Relaxed structures from a DFT study of one Cd atom on free-standing pristine monolayer 1H-MoSe2

They can include metastable forms and reference structures, such as a clean host or a free molecule. Learned potentials proposed many of the starting structures, and made any amorphous part.

A slab (CdMo27Se54), relaxed in r2SCAN+rVV10:
82
Lattice="14.8664 8.5831 0 -14.8664 8.5831 0 0 0 17" pbc="T T F"
Se -3.305 3.804 5.381
Se -0.001 3.796 5.39
Se 3.303 3.804 5.381
Se -8.263 6.665 5.383
Se -4.957 6.664 5.381
Se -1.652 6.66 5.383
Se 1.651 6.661 5.383
Se 4.956 6.664 5.381
Se 8.261 6.665 5.383
Se -13.218 9.523 5.391
Se -9.91 9.524 5.381
Se -6.607 9.525 5.381
Se -3.305 9.523 5.38
Se -0.001 9.522 5.381
Se 3.303 9.523 5.38
Se 6.605 9.525 5.381
Se 9.908 9.523 5.381
Se 13.217 9.523 5.391
Se -8.258 12.387 5.381
Se -4.954 12.387 5.383
Se -1.654 12.384 5.381
Se 1.653 12.384 5.381
Se 4.952 12.387 5.383
Se 8.256 12.386 5.381
Se -3.299 15.25 5.39
Se -0.001 15.25 5.391
Se 3.298 15.25 5.39
Mo -4.958 4.757 7.039
Mo -1.654 4.755 7.043
Mo 1.652 4.755 7.043
Mo 4.956 4.757 7.039
Mo -9.913 7.619 7.043
Mo -6.608 7.618 7.039
Mo -3.305 7.616 7.039
Mo -0.001 7.615 7.04
Mo 3.303 7.617 7.039
Mo 6.607 7.618 7.039
Mo 9.911 7.619 7.043
Mo -11.559 10.481 7.036
Mo -8.258 10.479 7.039
Mo -4.955 10.478 7.039
Mo -1.653 10.476 7.039
Mo 1.651 10.476 7.039
Mo 4.954 10.478 7.039
Mo 8.256 10.479 7.039
Mo 11.557 10.481 7.036
Mo -6.607 13.34 7.04
Mo -3.303 13.339 7.043
Mo -0.001 13.333 7.036
Mo 3.301 13.339 7.043
Mo 6.605 13.34 7.04
Mo -0.001 1.894 7.054
Mo -1.652 16.201 7.054
Mo 1.65 16.201 7.054
Se -3.308 3.803 8.699
Se -0.001 3.806 8.707
Se 3.307 3.804 8.699
Se -8.259 6.664 8.698
Se -4.957 6.664 8.697
Se -1.654 6.664 8.699
Se 1.652 6.664 8.698
Se 4.955 6.664 8.697
Se 8.258 6.664 8.699
Se -13.204 9.531 8.704
Se -9.909 9.528 8.699
Se -6.607 9.525 8.697
Se -3.304 9.523 8.697
Se -0.001 9.523 8.697
Se 3.303 9.524 8.697
Se 6.606 9.525 8.697
Se 9.907 9.528 8.699
Se 13.203 9.531 8.704
Se -8.259 12.386 8.697
Se -4.956 12.385 8.698
Se -1.652 12.381 8.699
Se 1.65 12.381 8.698
Se 4.954 12.385 8.698
Se 8.257 12.386 8.697
Se -3.307 15.245 8.707
Se -0.001 15.234 8.704
Se 3.306 15.245 8.707
Cd 0.002 17.135 11.62

A slab (CdMo27Se54), relaxed in r2SCAN+rVV10:
82
Lattice="14.8664 8.5831 0 -14.8664 8.5831 0 0 0 17" pbc="T T F"
Se -1.648 0.957 5.413
Se 1.645 0.957 5.413
Se -6.609 3.815 5.403
Se -3.305 3.815 5.405
Se -0.001 3.808 5.413
Se 3.303 3.815 5.405
Se 6.607 3.815 5.403
Se -11.566 6.677 5.404
Se -8.262 6.677 5.403
Se -4.957 6.676 5.403
Se -1.653 6.674 5.404
Se 1.651 6.673 5.404
Se 4.955 6.676 5.403
Se 8.26 6.677 5.403
Se 11.564 6.677 5.404
Se -9.914 9.538 5.404
Se -6.609 9.537 5.402
Se -3.305 9.536 5.402
Se -0.001 9.535 5.403
Se 3.303 9.536 5.402
Se 6.607 9.537 5.402
Se 9.912 9.538 5.405
Se -4.956 12.398 5.402
Se -1.653 12.397 5.403
Se 1.65 12.397 5.403
Se 4.954 12.398 5.402
Se -0.001 15.259 5.405
Mo -3.306 1.91 7.064
Mo -0.001 1.907 7.081
Mo 3.304 1.91 7.064
Mo -8.261 4.769 7.061
Mo -4.958 4.769 7.061
Mo -1.656 4.768 7.063
Mo 1.654 4.768 7.064
Mo 4.956 4.769 7.062
Mo 8.259 4.769 7.06
Mo -9.913 7.63 7.062
Mo -6.609 7.63 7.06
Mo -3.306 7.629 7.061
Mo -0.001 7.628 7.062
Mo 3.303 7.63 7.061
Mo 6.607 7.63 7.061
Mo 9.911 7.63 7.062
Mo -8.26 10.491 7.061
Mo -4.957 10.49 7.06
Mo -1.653 10.489 7.06
Mo 1.651 10.489 7.06
Mo 4.954 10.491 7.06
Mo 8.258 10.491 7.061
Mo -0.001 13.35 7.062
Mo -3.305 13.35 7.061
Mo 3.302 13.351 7.061
Mo -1.651 16.21 7.064
Mo 1.649 16.21 7.064
Se -6.61 3.815 8.719
Se -3.309 3.817 8.724
Se -0.001 3.825 8.728
Se 3.307 3.817 8.724
Se 6.608 3.815 8.719
Se -8.261 6.676 8.719
Se -4.958 6.677 8.719
Se -1.654 6.678 8.72
Se 1.652 6.677 8.721
Se 4.956 6.677 8.719
Se 8.258 6.676 8.719
Se 11.561 6.673 8.72
Se -13.207 9.532 8.728
Se -9.91 9.537 8.721
Se -6.608 9.537 8.718
Se -3.305 9.537 8.718
Se -0.001 9.536 8.719
Se 3.303 9.537 8.719
Se 6.606 9.537 8.719
Se 9.908 9.537 8.721
Se 13.205 9.532 8.728
Se -4.957 12.397 8.718
Se -1.653 12.396 8.719
Se 1.651 12.396 8.719
Se 4.954 12.397 8.719
Se -0.001 15.254 8.724
Se 3.303 15.257 8.721
Cd -0.002 1.91 11.598

A slab (CdMo27Se54), relaxed in r2SCAN+rVV10:
82
Lattice="14.8664 8.5831 0 -14.8664 8.5831 0 0 0 17" pbc="T T F"
Se -1.653 0.977 5.402
Se 1.651 0.971 5.41
Se -6.61 3.839 5.4
Se -3.306 3.838 5.399
Se -0.001 3.836 5.401
Se 3.303 3.836 5.401
Se 6.607 3.838 5.399
Se -11.569 6.702 5.41
Se -8.262 6.7 5.401
Se -4.957 6.699 5.399
Se -1.653 6.698 5.399
Se 1.651 6.697 5.4
Se 4.955 6.698 5.399
Se 8.259 6.699 5.399
Se 11.564 6.7 5.401
Se -9.912 9.56 5.402
Se -6.608 9.56 5.399
Se -3.304 9.56 5.399
Se -0.001 9.559 5.399
Se 3.302 9.559 5.4
Se 6.606 9.56 5.399
Se 9.909 9.561 5.399
Se -4.955 12.422 5.4
Se -1.651 12.422 5.401
Se 1.651 12.421 5.402
Se 4.952 12.422 5.401
Se 0.004 15.285 5.41
Mo -3.307 1.931 7.058
Mo -0.004 1.931 7.06
Mo 3.306 1.931 7.06
Mo -8.261 4.792 7.059
Mo -4.957 4.792 7.057
Mo -1.654 4.792 7.058
Mo 1.651 4.79 7.059
Mo 4.955 4.792 7.058
Mo 8.259 4.792 7.057
Mo -13.216 7.653 7.078
Mo -9.911 7.655 7.061
Mo -6.608 7.653 7.058
Mo -3.305 7.653 7.057
Mo -0.001 7.651 7.057
Mo 3.303 7.652 7.057
Mo 6.606 7.653 7.057
Mo 9.909 7.653 7.058
Mo 13.212 7.655 7.06
Mo -8.258 10.515 7.058
Mo -4.956 10.514 7.057
Mo -1.653 10.513 7.058
Mo 1.651 10.512 7.058
Mo 4.954 10.513 7.058
Mo 8.257 10.514 7.057
Mo -3.304 13.375 7.059
Mo 0 13.372 7.06
Mo 3.301 13.372 7.061
Se -1.657 0.979 8.721
Se 1.651 0.987 8.725
Se -6.609 3.838 8.715
Se -3.306 3.839 8.716
Se -0.003 3.84 8.717
Se 3.304 3.84 8.717
Se 6.608 3.839 8.716
Se -11.555 6.694 8.725
Se -8.258 6.699 8.718
Se -4.956 6.699 8.715
Se -1.653 6.699 8.715
Se 1.651 6.698 8.715
Se 4.955 6.699 8.715
Se 8.258 6.699 8.715
Se 11.559 6.699 8.717
Se -9.908 9.563 8.721
Se -6.607 9.561 8.716
Se -3.305 9.559 8.715
Se -0.001 9.558 8.716
Se 3.303 9.558 8.716
Se 6.606 9.559 8.715
Se 9.908 9.561 8.716
Se -4.956 12.421 8.715
Se -1.654 12.419 8.717
Se 1.651 12.416 8.721
Se 4.955 12.419 8.718
Se -0.01 15.277 8.725
Cd -13.222 7.66 11.601

A slab (CdMo27Se54), relaxed in r2SCAN+rVV10:
82
Lattice="14.8664 8.5831 0 -14.8664 8.5831 0 0 0 17" pbc="T T F"
Cd 0 1.888 5.398
Se -3.309 3.807 8.28
Se -0.001 3.814 8.275
Se 3.307 3.807 8.28
Se -8.261 6.666 8.285
Se -4.958 6.667 8.285
Se -1.654 6.667 8.283
Se 1.652 6.667 8.283
Se 4.956 6.667 8.285
Se 8.258 6.666 8.285
Se -13.207 9.521 8.276
Se -9.91 9.527 8.283
Se -6.608 9.527 8.285
Se -3.305 9.527 8.285
Se -0.001 9.526 8.285
Se 3.303 9.527 8.285
Se 6.606 9.527 8.285
Se 9.908 9.527 8.283
Se 13.205 9.521 8.276
Se -8.258 12.388 8.285
Se -4.957 12.387 8.285
Se -1.653 12.386 8.285
Se 1.651 12.386 8.285
Se 4.954 12.387 8.285
Se 8.256 12.388 8.285
Se -3.306 15.246 8.283
Se -0.001 15.243 8.28
Se 3.303 15.246 8.283
Mo -0.001 1.897 9.922
Mo -4.958 4.759 9.942
Mo -1.656 4.758 9.94
Mo 1.654 4.758 9.94
Mo 4.956 4.759 9.942
Mo -9.913 7.62 9.942
Mo -6.609 7.62 9.943
Mo -3.306 7.619 9.943
Mo -0.001 7.618 9.941
Mo 3.303 7.619 9.943
Mo 6.607 7.62 9.943
Mo 9.911 7.62 9.942
Mo -11.562 10.483 9.94
Mo -8.26 10.481 9.943
Mo -4.957 10.48 9.944
Mo -1.653 10.479 9.943
Mo 1.651 10.479 9.943
Mo 4.954 10.48 9.944
Mo 8.257 10.481 9.943
Mo 11.56 10.483 9.94
Mo -6.607 13.342 9.943
Mo -3.304 13.34 9.943
Mo -0.001 13.339 9.942
Mo 3.302 13.34 9.943
Mo 6.605 13.342 9.943
Mo -1.651 16.2 9.94
Mo 1.649 16.2 9.94
Se -3.305 3.805 11.598
Se -0.001 3.798 11.59
Se 3.303 3.805 11.598
Se -8.262 6.667 11.601
Se -4.957 6.666 11.601
Se -1.653 6.663 11.599
Se 1.651 6.663 11.599
Se 4.955 6.666 11.601
Se 8.26 6.667 11.601
Se -13.221 9.53 11.59
Se -9.914 9.528 11.599
Se -6.609 9.527 11.602
Se -3.305 9.526 11.601
Se -0.001 9.524 11.601
Se 3.303 9.526 11.601
Se 6.607 9.527 11.602
Se 9.912 9.528 11.599
Se 13.219 9.53 11.59
Se -8.26 12.388 11.601
Se -4.956 12.388 11.602
Se -1.653 12.387 11.601
Se 1.65 12.387 11.601
Se 4.954 12.388 11.602
Se 8.258 12.388 11.601
Se -3.303 15.25 11.599
Se -0.001 15.248 11.599
Se 3.3 15.25 11.599
